Relaxed structures: AlAs0.75Sb0.25/AlAs0.5Sb0.5 on AlAs0.5Sb0.5(001)

Each layer is strained to the substrate's lattice, and an alloy is one quasirandom cell.

A superlattice of the two layers (Al48As32Sb16), relaxed in r2SCAN:
96
Lattice="8.3651 0 0 0 8.3651 0 0 0 34.6918" pbc="T T T"
Al 0.083 4.154 0.538
Al 4.081 4.081 0.644
Al 8.344 0.038 0.658
Al 4.208 0.086 0.764
As 2.056 0.036 2.045
As 2.044 4.142 2.041
As 6.315 0.048 2.131
Sb 6.303 4.155 2.089
Al 2 6.278 3.359
Al 2.056 2.082 3.477
Al 6.391 6.375 3.53
Al 6.3 2.011 3.642
As 4.119 2.076 4.911
As 0.076 6.288 4.922
Sb 4.134 6.283 4.91
As 0.059 2.078 4.961
Al 0.109 4.184 6.315
Al 0.124 8.363 6.332
Al 4.052 0.099 6.395
Al 4.067 4.078 6.378
As 2.072 0.013 7.845
Sb 6.284 0.012 7.83
As 2.073 4.169 7.839
Sb 6.284 4.169 7.829
Al 2.074 2.079 9.232
Al 2.09 6.287 9.216
Al 6.285 2.092 9.433
Al 6.268 6.272 9.412
As 0.063 2.079 10.689
As 4.117 2.079 10.693
As 0.06 6.286 10.689
As 4.116 6.286 10.689
Al 0.121 4.168 12.022
Al 4.052 4.186 12.04
Al 0.044 0.016 12.078
Al 4.137 8.362 12.096
As 6.287 0.019 13.41
As 2.077 0.01 13.514
As 2.073 4.167 13.529
Sb 6.28 4.173 13.472
Al 6.266 1.967 14.943
Al 2.092 2.078 14.928
Al 1.995 6.279 14.868
Al 6.379 6.409 14.882
As 4.187 2.042 16.335
As 8.358 2.052 16.297
Sb 4.19 6.304 16.35
As 8.364 6.313 16.346
Al 8.278 4.152 17.643
Al 0.012 0.033 17.752
Al 4.293 4.07 17.759
Al 4.168 0.094 17.869
As 2.052 0.047 19.199
As 6.31 0.034 19.162
As 6.323 4.142 19.166
Sb 2.065 4.154 19.196
Al 6.356 6.279 20.493
Al 6.313 2.078 20.596
Al 1.992 6.396 20.618
Al 2.065 1.986 20.72
As 4.227 2.043 22.005
As 8.317 6.313 22.015
As 8.33 2.058 22.054
Sb 4.214 6.3 22.06
Al 8.353 4.19 23.354
Al 8.263 0.002 23.464
Al 4.19 4.04 23.457
Al 4.305 0.122 23.568
Sb 2.067 0.036 25.01
As 6.32 0.051 24.997
Sb 2.054 4.137 25.005
Sb 6.308 4.155 25.014
Al 6.28 6.406 26.428
Al 6.386 1.982 26.548
Al 2.098 6.269 26.555
Al 1.961 2.085 26.675
As 8.31 2.048 28.103
Sb 4.218 2.06 28.09
Sb 4.235 6.313 28.096
Sb 8.324 6.3 28.094
Al 8.243 4.062 29.535
Al 8.347 0.105 29.637
Al 4.328 4.183 29.647
Al 4.194 0.008 29.747
As 2.053 0.044 31.04
Sb 2.066 4.159 31.04
As 6.309 0.031 31.089
As 6.325 4.147 31.101
Al 6.397 6.281 32.427
Al 6.278 2.078 32.524
Al 1.962 6.401 32.462
Al 2.097 1.984 32.563
As 4.189 2.045 33.934
As 0 2.055 33.897
Sb 4.184 6.305 33.9
As 8.359 6.316 33.943
